Relaxed structures from a DFT study of gaseous NiH; name: nickel monohydride

They can include metastable forms and fragments. An ion may have rearranged or come apart. Learned potentials proposed many of the starting structures.

The neutral form of NiH (1 H and 1 Ni atoms, doublet), relaxed in ωB97X-D3(BJ):
2
pbc="F F F"
Ni 0.386 0.625 0.099
H -0.386 -0.625 -0.099

The cation of NiH (1 H and 1 Ni atoms, charge +1, triplet), relaxed in ωB97X-D3(BJ):
2
pbc="F F F"
Ni 0.401 0.614 0.106
H -0.401 -0.614 -0.106

The anion of NiH (1 H and 1 Ni atoms, charge -1, triplet), relaxed in ωB97X-D3(BJ):
2
pbc="F F F"
Ni 0.405 0.67 0.102
H -0.405 -0.67 -0.102
